Relaxed structures from a DFT study of interstitial H in amorphous In-Ga oxide (In:Ga = 2:1)

They can include metastable forms and reference structures, such as a clean host or a free molecule. Learned potentials proposed many of the starting structures, and made any amorphous part.

A periodic cell (Ga24HIn48O108, charge +1), relaxed in r2SCAN:
181
Lattice="13.2072 0 0 0 13.2072 0 0 0 13.2072" pbc="T T T"
Ga 12.587 7.661 0.036
O 4.342 11.984 0.041
O 12.915 0.833 0.148
Ga 1.519 0.338 0.304
O 4.79 7.634 0.29
O 9.711 11.434 0.32
O 12.881 3.791 0.363
In 5.413 5.628 0.397
O 0.687 8.962 0.353
In 1.617 5.096 0.506
O 3.758 4.204 0.658
Ga 11.352 4.727 0.83
O 6.428 9.895 0.921
In 11.231 12.823 0.961
O 9.935 1.215 1.075
In 7.794 11.457 1.137
In 7.106 2.792 1.401
O 12.014 6.39 1.404
Ga 3.519 11.233 1.434
O 2.248 6.863 1.512
O 1.777 11.993 1.48
O 6.726 4.796 1.749
In 0.144 10.549 1.67
O 5.266 1.762 1.771
O 8.747 7.404 1.784
O 3.482 9.448 1.848
O 1.778 1.376 1.958
In 13.109 2.6 2.211
In 3.381 2.887 2.277
In 5.478 8.818 2.32
O 1.44 4.069 2.371
O 11.173 3.824 2.473
O 11.947 11.694 2.566
O 7.193 12.746 2.696
O 8.798 10.505 2.814
Ga 9.3 8.814 2.856
O 11.938 1.179 3.079
In 9.989 1.909 3.112
In 7.709 6.111 3.078
Ga 11.545 6.719 3.104
O 5.715 6.959 3.103
O 3.971 12.126 3.061
Ga 2.347 0.035 3.192
O 8.082 2.664 3.203
In 2.366 8.209 3.228
O 0.641 9.29 3.203
O 11.068 8.483 3.275
In 5.577 0.547 3.496
O 3.524 1.349 3.948
O 3.654 4.117 3.983
O 6.153 9.868 4.034
O 10.071 5.914 4.09
In 1.464 5.132 4.188
O 12.784 6.146 4.314
In 8.175 11.828 4.306
O 8.406 8.018 4.402
O 1.067 12.76 4.412
In 12.045 12.757 4.413
O 9.74 0.032 4.498
In 4.812 5.801 4.565
O 2.865 6.691 4.569
O 0.054 3.406 4.707
In 12.492 9.245 4.722
O 3.279 9.515 4.72
In 11.383 4.356 4.888
O 7.001 5.223 4.891
O 5.946 2.054 5.023
In 4.687 11.073 4.963
O 9.948 2.861 5.249
In 7.781 3.164 5.249
O 6.349 12.601 5.268
Ga 9.788 7.231 5.401
Ga 7.063 9.008 5.393
O 11.617 10.944 5.393
In 3.985 2.757 5.593
O 0.805 8.321 5.903
O 8.303 10.333 5.982
O 11.179 8.183 6.1
In 1.859 0.14 6.2
O 3.755 12.57 6.189
O 11.992 0.53 6.346
O 6.318 7.597 6.323
Ga 2.462 9.026 6.252
Ga 0.716 3.308 6.428
O 1.314 5.091 6.429
In 9.921 0.786 6.486
O 2.142 2.185 6.455
O 4.468 4.816 6.462
Ga 6.2 0.815 6.559
Ga 7.223 5.937 6.742
O 5.531 10.266 6.846
O 7.954 1.482 6.851
O 11.663 5.271 6.91
O 8.963 6.531 6.863
In 12.923 6.96 7.003
In 10.472 10.295 6.983
O 7.483 4.058 7.205
O 4.936 2.064 7.437
In 2.887 5.976 7.423
O 2.14 10.467 7.366
O 3.55 7.994 7.461
O 9.48 12.073 7.704
O 12.823 2.93 7.833
In 7.412 11.283 7.762
In 4.052 11.488 7.956
O 1.013 12.963 8.022
O 12.344 10.151 8.126
O 6.008 12.828 8.07
In 5.554 8.419 8.229
In 5.429 4.08 8.287
Ga 0.621 11.19 8.346
In 12.492 0.963 8.373
Ga 11.851 4.331 8.51
O 6.439 6.062 8.476
O 1.335 7.1 8.536
O 10.218 1.496 8.581
In 8.513 2.813 8.633
In 9.931 6.776 8.646
O 9.96 8.985 8.576
O 11.925 7.247 8.943
O 7.155 9.555 8.919
O 3.791 5.224 9.109
O 10.129 4.535 9.202
In 2.465 8.82 9.325
In 5.044 1.097 9.378
O 4.224 9.955 9.389
O 6.521 2.678 9.536
Ga 11.726 9.139 9.577
O 3.462 12.724 9.623
O 12.124 12.607 9.719
O 1.377 10.495 9.846
In 10.028 12.8 9.792
O 12.81 4.769 10.014
In 8.734 9.522 10.248
O 8.276 11.749 10.176
O 3.635 2.416 10.266
In 0.403 6.673 10.398
O 8.969 7.09 10.449
O 5.45 7.594 10.399
H 6.223 10.184 10.369
O 0.225 1.619 10.476
In 7.073 6.145 10.5
In 2.225 0.909 10.62
Ga 4.048 6.329 10.556
O 8.084 4.278 10.692
O 10.676 10.278 10.739
O 8.349 1.263 10.944
O 2.59 7.374 11.01
O 12.915 8.636 10.96
O 5.589 13.18 11.041
Ga 9.884 4.431 11.148
In 4.141 11.31 11.196
O 6.067 10.44 11.304
Ga 7.378 12.826 11.341
Ga 7.171 2.763 11.402
Ga 12.585 0.164 11.477
In 13.123 3.391 11.538
O 10.87 2.977 11.647
O 4.857 5.053 11.597
O 10.729 0.21 11.79
In 0.737 10.39 11.788
O 1.147 12.59 11.765
Ga 3.778 3.409 11.927
O 1.954 4.005 11.919
O 8.409 9.141 12.249
O 2.797 10.034 12.188
O 5.6 2.636 12.387
O 0.306 6.301 12.443
In 6.309 8.666 12.404
Ga 9.702 1.683 12.471
O 7.137 6.609 12.57
Ga 10.673 10.225 12.588
O 2.967 1.237 12.667
O 10.256 5.438 12.681
In 9.171 7.268 12.879
O 8.292 2.898 12.957
O 12.336 11.125 12.986
In 5.115 0.676 13.078
O 7.171 13.05 13.135
In 2.761 8.213 13.181
O 10.941 8.471 13.156

A periodic cell (Ga24HIn48O108, charge +1), relaxed in HSE06:
181
Lattice="13.2072 0 0 0 13.2072 0 0 0 13.2072" pbc="T T T"
Ga 12.603 7.652 0.04
O 4.357 11.958 0.063
O 12.931 0.865 0.235
Ga 1.515 0.292 0.317
O 12.88 3.813 0.302
O 4.791 7.637 0.257
O 9.689 11.384 0.329
In 5.405 5.64 0.378
O 0.684 8.964 0.358
In 1.628 5.089 0.506
O 3.775 4.194 0.663
Ga 11.354 4.735 0.806
In 11.201 12.78 0.914
O 6.479 9.835 0.953
O 9.967 1.205 1.101
In 7.784 11.437 1.167
In 7.079 2.817 1.411
O 12.02 6.385 1.395
Ga 3.504 11.228 1.449
O 2.249 6.869 1.469
O 1.762 11.954 1.472
O 6.707 4.819 1.737
In 0.124 10.54 1.68
O 5.262 1.755 1.772
O 8.744 7.397 1.793
O 3.49 9.438 1.851
O 1.815 1.339 1.958
In 13.085 2.505 2.035
In 3.364 2.869 2.266
O 1.408 4.013 2.336
In 5.466 8.829 2.345
O 11.18 3.804 2.413
O 11.964 11.745 2.548
O 7.15 12.706 2.716
O 8.785 10.491 2.844
Ga 9.306 8.805 2.865
In 10.007 1.937 3.109
In 7.675 6.133 3.071
Ga 11.555 6.709 3.096
O 5.695 6.973 3.122
O 3.948 12.115 3.078
Ga 2.348 0.032 3.218
O 11.959 1.253 3.174
O 8.083 2.66 3.184
In 2.343 8.201 3.205
O 0.627 9.291 3.213
O 11.073 8.472 3.274
In 5.562 0.543 3.502
O 3.53 1.337 3.968
O 3.634 4.086 3.97
O 10.104 5.899 4.091
O 6.13 9.844 4.069
In 1.438 5.086 4.164
O 12.801 6.135 4.285
In 8.167 11.841 4.312
O 8.426 8.003 4.413
O 1.063 12.777 4.434
In 12.034 12.771 4.407
O 9.722 0.034 4.494
In 4.772 5.768 4.524
O 2.836 6.653 4.486
In 12.484 9.233 4.736
O 3.276 9.493 4.717
O 0.079 3.442 4.781
In 11.409 4.342 4.883
O 6.983 5.248 4.877
O 5.937 2.062 5.014
In 4.674 11.061 4.987
O 9.94 2.886 5.221
In 7.775 3.172 5.211
O 6.325 12.607 5.274
Ga 9.814 7.204 5.401
Ga 7.102 9.003 5.39
O 11.612 10.941 5.383
In 3.985 2.759 5.59
O 0.802 8.328 5.917
O 8.289 10.361 5.977
O 11.195 8.164 6.096
In 1.87 0.175 6.199
Ga 2.471 9.006 6.25
O 3.724 12.544 6.207
O 11.932 0.522 6.348
O 4.465 4.824 6.44
O 6.391 7.647 6.409
In 9.884 0.793 6.469
O 2.154 2.204 6.475
Ga 0.742 3.351 6.484
O 1.34 5.125 6.46
Ga 6.197 0.829 6.555
Ga 7.233 5.943 6.742
O 7.942 1.498 6.814
O 11.703 5.261 6.906
O 8.989 6.497 6.859
O 5.498 10.302 6.879
In 12.943 6.953 7.005
In 10.476 10.353 6.997
O 7.489 4.051 7.149
O 4.937 2.074 7.441
In 2.908 5.98 7.447
O 2.16 10.43 7.385
O 3.565 7.985 7.457
In 7.393 11.302 7.741
O 9.44 12.103 7.707
O 12.839 2.924 7.871
In 4.04 11.504 7.98
O 0.979 12.941 7.982
O 12.33 10.194 8.136
O 6.005 12.849 8.07
In 5.55 8.484 8.24
In 12.477 0.954 8.327
In 5.437 4.067 8.263
Ga 0.65 11.163 8.312
Ga 11.851 4.338 8.51
O 6.465 5.97 8.481
O 1.348 7.123 8.548
O 9.957 9.014 8.549
O 10.16 1.552 8.558
In 8.502 2.87 8.581
In 9.941 6.811 8.63
O 11.928 7.27 8.926
O 7.145 9.621 8.944
O 3.804 5.2 9.106
O 10.138 4.558 9.2
In 2.462 8.835 9.335
In 5.059 1.098 9.394
O 4.21 9.967 9.404
O 6.55 2.664 9.522
Ga 11.735 9.147 9.568
O 3.462 12.724 9.653
O 12.028 12.716 9.719
O 1.357 10.499 9.845
In 9.955 12.94 9.806
O 12.826 4.798 9.998
In 8.751 9.551 10.232
O 8.317 11.761 10.233
O 3.647 2.393 10.288
O 5.475 7.581 10.338
In 0.409 6.697 10.392
O 8.966 7.096 10.409
H 6.241 10.178 10.39
O 0.26 1.639 10.507
In 7.099 6.146 10.478
Ga 4.074 6.335 10.53
In 2.236 0.902 10.659
O 8.09 4.266 10.697
O 10.691 10.223 10.752
O 12.936 8.64 10.944
O 8.372 1.228 10.995
O 2.623 7.384 10.994
O 5.601 13.166 11.048
Ga 9.889 4.427 11.132
In 4.152 11.298 11.217
O 6.058 10.413 11.323
Ga 7.19 2.745 11.399
Ga 7.379 12.803 11.386
Ga 12.568 0.219 11.461
In 13.162 3.43 11.5
O 10.867 2.978 11.645
O 4.856 5.065 11.596
In 0.718 10.393 11.79
O 1.071 12.596 11.774
O 10.747 0.219 11.86
Ga 3.809 3.43 11.914
O 1.982 3.996 11.933
O 8.423 9.113 12.218
O 2.775 10.043 12.18
O 5.604 2.613 12.368
O 0.332 6.31 12.428
In 6.339 8.657 12.42
Ga 9.714 1.706 12.513
O 7.142 6.609 12.545
Ga 10.66 10.184 12.59
O 2.964 1.159 12.675
O 10.248 5.44 12.663
In 9.172 7.258 12.881
O 8.273 2.878 12.98
O 12.316 11.089 13.008
In 5.112 0.66 13.084
In 2.765 8.219 13.157
O 10.946 8.437 13.151
O 7.145 13.013 13.168

A periodic cell (Ga24HIn48O108, charge -1), relaxed in r2SCAN:
181
Lattice="13.2072 0 0 0 13.2072 0 0 0 13.2072" pbc="T T T"
Ga 1.75 0.464 0.015
In 2.686 8.275 0.039
O 10.95 8.521 0.049
O 13.179 3.865 0.132
O 13 0.859 0.207
Ga 12.557 7.644 0.226
O 4.71 7.668 0.245
In 5.442 5.685 0.394
O 0.654 9.023 0.371
O 9.791 11.411 0.438
Ga 11.42 4.559 0.501
In 1.725 5.168 0.561
O 3.813 4.279 0.699
O 6.322 9.95 0.951
In 11.288 12.849 1.043
Ga 3.41 11.25 1.13
O 9.894 1.15 1.223
In 7.874 11.341 1.212
O 12.015 6.253 1.404
O 1.717 12.017 1.48
In 7.207 2.851 1.595
O 2.241 6.909 1.609
O 2.036 1.375 1.7
O 5.383 1.79 1.746
O 6.832 4.852 1.682
In 0.189 10.582 1.729
O 8.695 7.367 1.832
In 13.193 2.479 1.859
O 3.439 9.5 1.867
O 11.327 3.71 2.177
In 3.46 2.928 2.282
In 5.411 8.786 2.306
O 1.462 4.001 2.379
O 11.896 11.597 2.61
O 7.27 12.757 2.675
Ga 9.272 8.724 2.938
O 8.798 10.423 2.898
O 4.034 12.103 2.876
Ga 2.402 0.002 3.026
O 12.102 1.128 3.006
In 10.21 2.031 3.124
Ga 11.461 6.465 3.1
O 5.629 6.902 3.096
In 7.65 6.095 3.175
O 0.583 9.202 3.197
O 8.328 2.93 3.263
In 2.359 8.203 3.29
O 11.005 8.262 3.34
In 5.571 0.486 3.436
O 3.564 1.334 3.868
O 3.697 4.122 4.014
O 6.098 9.759 4.052
In 1.413 5.058 4.221
O 10.039 5.766 4.232
In 8.216 11.835 4.33
O 1.129 12.765 4.298
O 12.731 6.071 4.362
In 12.104 12.709 4.388
O 8.345 7.942 4.465
O 9.824 13.2 4.477
In 4.794 5.817 4.696
O 2.812 6.648 4.66
In 12.428 9.118 4.699
O 3.193 9.545 4.729
O 6.043 2.046 4.926
O 0.085 3.423 4.863
In 4.653 11.062 4.86
O 6.913 5.191 4.988
In 11.458 4.364 5.231
O 6.316 12.572 5.203
O 10.137 2.755 5.252
In 7.909 3.137 5.301
O 11.658 10.874 5.39
Ga 9.759 7.19 5.46
Ga 6.982 8.985 5.497
In 4.062 2.716 5.564
O 0.767 8.3 5.934
O 8.287 10.325 5.958
O 3.666 12.52 6.095
In 1.761 0.137 6.152
O 11.173 8.132 6.156
O 12.141 0.44 6.326
Ga 2.387 9.08 6.268
In 10.024 0.741 6.442
O 2.188 2.163 6.37
O 6.245 7.522 6.424
Ga 6.267 0.798 6.484
Ga 0.804 3.313 6.562
O 4.369 4.742 6.575
O 1.22 5.144 6.566
O 8.014 1.415 6.789
O 5.527 10.246 6.772
Ga 7.23 5.824 6.868
O 8.857 6.721 6.968
In 10.548 10.327 7.031
O 8.072 4.101 7.13
O 11.541 5.38 7.157
In 12.892 7.023 7.153
O 5.017 1.999 7.36
In 2.845 6.081 7.388
O 3.514 8.072 7.438
O 2.104 10.485 7.424
O 9.525 12.091 7.689
O 12.678 2.961 7.761
In 7.499 11.275 7.775
In 4.105 11.536 7.87
O 6.051 12.785 8.003
O 1.021 12.991 8.074
O 12.431 10.162 8.203
In 5.509 8.533 8.27
In 12.458 0.979 8.41
O 10.322 1.474 8.45
O 6.404 5.688 8.545
Ga 0.66 11.236 8.466
In 5.053 4.008 8.562
O 1.306 7.224 8.598
O 10.048 9.006 8.581
In 8.614 2.759 8.653
Ga 11.895 4.332 8.695
In 9.942 6.755 8.69
H 1.722 2.267 8.814
O 7.271 9.474 8.76
O 11.907 7.251 9.133
O 3.6 5.459 9.171
In 5.2 1.096 9.336
In 2.437 8.908 9.284
O 4.207 10.044 9.346
O 10.175 4.475 9.435
O 6.623 2.731 9.461
O 3.533 12.858 9.508
Ga 11.736 9.17 9.638
O 12.016 12.64 9.8
In 9.896 13.032 9.902
O 3.952 2.727 9.954
O 13.025 4.795 10.047
O 1.61 10.7 9.967
In 2.085 1.091 10.051
O 8.269 11.708 10.097
In 8.727 9.446 10.209
O 5.428 7.65 10.322
O 8.83 7.163 10.386
O 13.043 1.768 10.477
In 6.966 6.122 10.548
In 0.451 6.764 10.497
O 8.713 1.661 10.651
Ga 3.966 6.431 10.66
O 10.649 10.182 10.82
O 13.091 8.812 10.881
O 5.655 0.014 11.019
O 7.996 4.389 11.129
O 2.623 7.639 11.086
In 3.947 11.454 11.089
Ga 7.175 2.714 11.321
Ga 9.819 4.477 11.299
In 0.632 3.419 11.411
O 5.811 10.581 11.448
Ga 6.992 11.983 11.354
Ga 12.541 0.29 11.522
O 5.014 5.17 11.533
O 1.174 12.756 11.616
Ga 3.843 3.464 11.746
O 2.323 4.638 11.721
In 0.756 10.521 11.835
O 10.689 0.265 11.922
O 2.375 1.935 12.066
O 5.487 2.615 12.225
O 8.322 9.261 12.248
In 6.208 8.772 12.343
O 10.657 3.233 12.372
O 10.385 5.731 12.544
O 0.434 6.484 12.536
Ga 9.648 1.666 12.623
O 7.091 6.779 12.604
O 2.856 10.324 12.55
Ga 10.74 10.266 12.639
In 9.118 7.378 12.913
O 7.923 2.285 13.01
O 12.373 11.22 13.003
O 7.213 12.71 13.013
In 5.488 0.709 13.075
O 3.768 12.707 13.138

A periodic cell (Ga24HIn48O108, charge -1), relaxed in HSE06:
181
Lattice="13.2072 0 0 0 13.2072 0 0 0 13.2072" pbc="T T T"
Ga 1.663 0.47 0.048
In 2.699 8.286 0.01
O 10.957 8.504 0.046
O 13.173 3.871 0.144
O 12.962 0.869 0.226
Ga 12.572 7.643 0.212
O 4.722 7.68 0.224
In 5.432 5.701 0.385
O 0.656 9.024 0.376
O 9.785 11.374 0.436
Ga 11.413 4.57 0.497
In 1.732 5.168 0.567
O 3.819 4.306 0.745
O 6.423 9.875 0.981
In 11.254 12.829 1.01
Ga 3.404 11.267 1.144
O 9.898 1.143 1.237
In 7.882 11.347 1.233
O 12.006 6.263 1.393
O 1.71 12.039 1.445
In 7.172 2.89 1.589
O 2.239 6.937 1.565
O 2.017 1.383 1.715
O 5.383 1.788 1.744
O 6.809 4.885 1.694
In 0.181 10.595 1.712
O 3.464 9.516 1.847
In 13.163 2.503 1.884
O 8.703 7.378 1.855
O 11.302 3.715 2.159
In 3.446 2.93 2.283
In 5.413 8.816 2.333
O 1.45 4.011 2.384
O 11.929 11.659 2.59
O 7.228 12.725 2.689
O 8.808 10.439 2.921
O 4.003 12.109 2.898
Ga 2.393 0.021 3.036
Ga 9.282 8.743 2.953
O 12.094 1.189 3.066
In 10.192 2.042 3.121
Ga 11.466 6.49 3.089
O 5.618 6.941 3.126
In 7.617 6.139 3.178
In 2.347 8.22 3.25
O 0.595 9.254 3.206
O 8.291 2.889 3.253
O 11.019 8.285 3.339
In 5.557 0.493 3.439
O 3.565 1.343 3.867
O 3.693 4.105 4.015
O 6.087 9.768 4.08
In 1.397 5.071 4.217
O 10.06 5.785 4.221
O 12.735 6.075 4.336
In 8.197 11.849 4.338
O 1.125 12.797 4.308
In 12.092 12.736 4.389
O 8.363 7.96 4.478
O 9.797 13.203 4.483
O 2.802 6.647 4.578
In 4.763 5.796 4.663
In 12.441 9.127 4.707
O 3.212 9.518 4.714
O 6.023 2.052 4.933
O 0.07 3.455 4.875
In 4.642 11.06 4.889
O 6.896 5.221 4.978
O 10.111 2.79 5.229
In 11.445 4.378 5.213
O 6.287 12.587 5.202
In 7.888 3.14 5.281
O 11.667 10.88 5.386
Ga 9.775 7.19 5.457
Ga 7.001 9 5.506
In 4.06 2.727 5.568
O 0.774 8.296 5.934
O 8.261 10.36 5.963
In 1.79 0.16 6.144
O 11.194 8.122 6.143
O 3.65 12.491 6.13
O 12.078 0.467 6.316
Ga 2.426 9.019 6.252
In 9.993 0.758 6.433
O 2.184 2.179 6.356
Ga 6.252 0.804 6.487
O 6.315 7.564 6.487
Ga 0.8 3.329 6.556
O 4.372 4.753 6.566
O 1.258 5.147 6.552
O 7.996 1.42 6.773
O 5.494 10.257 6.793
Ga 7.232 5.829 6.869
O 8.9 6.655 6.953
In 10.56 10.369 7.036
O 8.03 4.083 7.108
O 11.601 5.351 7.144
In 12.904 7.02 7.144
O 5.002 1.998 7.366
In 2.857 6.052 7.431
O 3.538 8.026 7.436
O 2.147 10.406 7.431
O 9.512 12.107 7.673
O 12.749 2.949 7.818
In 7.507 11.306 7.781
In 4.105 11.521 7.902
O 6.045 12.792 8.004
O 0.962 12.919 7.983
O 12.415 10.166 8.196
In 5.525 8.561 8.277
In 12.454 0.96 8.381
O 10.298 1.51 8.429
Ga 0.692 11.171 8.395
O 6.416 5.645 8.549
In 8.594 2.771 8.633
In 5.069 3.987 8.556
O 1.313 7.222 8.602
O 10.047 9.017 8.551
Ga 11.912 4.324 8.701
In 9.953 6.766 8.676
H 1.775 2.025 8.771
O 7.261 9.537 8.783
O 11.91 7.255 9.102
O 3.614 5.422 9.19
In 5.181 1.084 9.344
In 2.451 8.897 9.284
O 10.194 4.49 9.43
O 4.207 10.027 9.374
O 6.624 2.704 9.46
Ga 11.739 9.162 9.623
O 3.546 12.809 9.56
O 11.95 12.711 9.805
O 1.564 10.666 9.941
In 9.866 13.104 9.912
O 3.96 2.723 9.954
In 2.073 1.017 10.138
O 13.034 4.804 10.055
O 8.303 11.732 10.117
In 8.741 9.445 10.189
O 8.818 7.165 10.332
O 5.454 7.635 10.294
O 13.05 1.789 10.496
In 6.986 6.123 10.534
In 0.446 6.768 10.49
Ga 4.002 6.439 10.644
O 8.725 1.688 10.656
O 10.655 10.146 10.812
O 13.075 8.791 10.884
O 5.702 0.028 11.017
O 7.995 4.384 11.103
O 2.644 7.622 11.073
In 3.996 11.424 11.131
Ga 7.178 2.712 11.318
Ga 9.814 4.477 11.286
In 0.616 3.428 11.428
Ga 7.018 11.986 11.365
Ga 12.505 0.321 11.515
O 5.006 5.172 11.549
O 5.851 10.569 11.476
O 1.121 12.751 11.63
Ga 3.856 3.453 11.727
O 2.32 4.576 11.76
In 0.743 10.511 11.816
O 10.67 0.281 11.955
O 2.384 1.875 12.093
O 5.487 2.605 12.227
O 8.354 9.222 12.218
O 10.653 3.248 12.371
In 6.253 8.762 12.366
O 10.359 5.728 12.542
O 0.439 6.475 12.521
O 2.824 10.314 12.522
O 7.105 6.768 12.592
Ga 10.734 10.237 12.627
Ga 9.647 1.693 12.654
In 9.123 7.372 12.942
O 7.921 2.313 13.024
O 12.364 11.194 12.995
O 7.22 12.701 13.03
In 5.506 0.701 13.076
O 3.866 12.625 13.132

A periodic cell (Ga24HIn48O108, charge +1), relaxed in r2SCAN:
181
Lattice="13.2072 0 0 0 13.2072 0 0 0 13.2072" pbc="T T T"
Ga 12.607 7.649 0.03
O 12.897 0.847 0.103
Ga 1.468 0.307 0.292
O 4.829 7.733 0.268
O 0.711 8.954 0.326
O 4.635 11.855 0.307
O 12.926 3.82 0.391
In 5.445 5.715 0.419
H 5.404 11.196 0.437
O 9.787 11.421 0.37
In 1.653 5.109 0.504
O 3.82 4.253 0.662
Ga 11.369 4.74 0.818
O 6.393 10.066 0.89
In 11.258 12.865 0.967
O 9.912 1.224 1.088
In 7.907 11.545 1.173
In 7.13 2.834 1.422
O 12.045 6.402 1.408
O 1.715 11.973 1.436
O 2.296 6.882 1.473
Ga 3.398 11.227 1.502
O 5.298 1.773 1.725
O 6.822 4.851 1.69
In 0.085 10.51 1.655
O 8.704 7.499 1.785
O 1.783 1.401 1.922
O 3.499 9.448 1.861
In 13.135 2.66 2.27
In 3.421 2.943 2.269
In 5.528 8.847 2.271
O 1.489 4.103 2.386
O 11.18 3.853 2.473
O 11.951 11.707 2.569
O 7.234 12.835 2.679
O 8.803 10.556 2.849
Ga 9.301 8.863 2.891
O 11.952 1.188 3.031
O 5.716 6.962 3.029
In 10 1.937 3.103
In 7.738 6.148 3.085
Ga 11.554 6.754 3.101
O 3.904 12.173 3.076
Ga 2.348 0.133 3.213
O 8.1 2.719 3.216
In 2.375 8.207 3.2
O 0.633 9.268 3.185
O 11.078 8.521 3.262
In 5.586 0.593 3.48
O 3.553 1.429 3.909
O 3.706 4.177 3.981
O 6.149 9.891 3.998
O 10.065 5.961 4.077
In 1.489 5.161 4.199
O 12.785 6.154 4.312
In 8.171 11.885 4.328
O 8.399 8.07 4.423
O 1.072 12.816 4.403
In 12.059 12.78 4.394
O 9.755 0.071 4.476
In 4.847 5.879 4.592
O 2.879 6.728 4.577
O 0.049 3.421 4.677
In 12.505 9.261 4.733
O 3.269 9.53 4.683
In 11.381 4.394 4.883
O 7.017 5.246 4.889
In 4.666 11.095 4.91
O 5.96 2.092 5.011
O 9.961 2.888 5.236
O 6.313 12.641 5.227
In 7.794 3.192 5.273
Ga 9.782 7.278 5.405
Ga 7.025 9.078 5.426
O 11.647 10.969 5.404
In 4.001 2.799 5.584
O 0.811 8.315 5.901
O 8.303 10.399 5.961
O 11.208 8.182 6.088
O 3.721 12.575 6.144
In 1.829 0.154 6.221
Ga 2.486 8.991 6.208
O 12.042 0.573 6.292
O 6.276 7.584 6.25
In 9.952 0.846 6.447
O 2.148 2.197 6.412
Ga 0.708 3.303 6.402
O 1.323 5.085 6.41
Ga 6.205 0.838 6.547
O 4.477 4.834 6.471
Ga 7.234 5.968 6.739
O 5.553 10.256 6.768
O 7.954 1.497 6.851
O 11.665 5.257 6.922
O 8.972 6.551 6.861
In 12.912 6.955 6.989
In 10.508 10.384 7.017
O 7.501 4.085 7.235
O 2.165 10.431 7.344
O 4.933 2.069 7.419
In 2.887 5.954 7.433
O 3.563 7.966 7.423
O 9.489 12.159 7.684
O 12.865 2.934 7.838
In 7.453 11.302 7.79
In 4.092 11.484 7.88
O 5.997 12.822 8.045
O 0.992 12.952 8.04
O 12.397 10.166 8.142
In 5.58 8.425 8.221
In 12.469 0.962 8.35
In 5.452 4.116 8.273
Ga 0.69 11.167 8.341
O 10.303 1.597 8.457
Ga 11.857 4.309 8.528
O 6.436 6.119 8.465
O 1.34 7.074 8.526
O 10.029 8.999 8.536
In 9.946 6.783 8.642
In 8.519 2.79 8.694
O 7.307 9.433 8.699
O 11.942 7.239 8.947
O 3.802 5.248 9.136
O 10.145 4.564 9.248
In 2.452 8.798 9.227
O 4.23 9.92 9.301
In 5.029 1.105 9.364
O 6.447 2.726 9.534
O 3.429 12.722 9.518
Ga 11.734 9.148 9.57
O 11.963 12.681 9.71
In 9.856 13.049 9.812
O 1.484 10.511 9.857
O 12.85 4.753 10.016
O 8.232 11.737 10.061
In 8.729 9.501 10.182
O 3.602 2.386 10.29
In 0.392 6.677 10.383
O 8.973 7.154 10.433
O 5.471 7.646 10.398
O 0.22 1.631 10.473
In 7.084 6.193 10.497
In 2.21 0.867 10.618
O 8.568 1.573 10.625
Ga 4.069 6.394 10.552
O 10.666 10.222 10.739
O 8.053 4.352 10.758
O 12.965 8.658 10.923
O 2.617 7.454 11.009
In 4.077 11.242 11.02
O 5.47 13.129 11.035
Ga 9.869 4.447 11.175
Ga 7.185 2.746 11.34
O 6.011 10.544 11.35
Ga 12.523 0.178 11.425
Ga 7.006 12.116 11.352
In 13.145 3.387 11.562
O 4.87 5.128 11.61
O 10.906 3.05 11.749
O 1.058 12.578 11.697
O 10.673 0.226 11.828
In 0.742 10.405 11.775
Ga 3.847 3.483 11.866
O 1.999 3.942 11.972
O 8.417 9.223 12.226
O 5.585 2.638 12.316
In 6.32 8.759 12.323
O 2.822 10.206 12.322
O 0.328 6.295 12.424
Ga 9.719 1.714 12.465
O 7.14 6.705 12.562
Ga 10.682 10.223 12.568
O 3.028 0.926 12.669
O 10.23 5.472 12.711
O 8.229 2.775 12.926
In 9.165 7.326 12.886
In 5.173 0.686 13.035
O 12.344 11.108 12.983
O 7.213 12.945 12.968
O 10.965 8.466 13.147
In 2.787 8.266 13.157
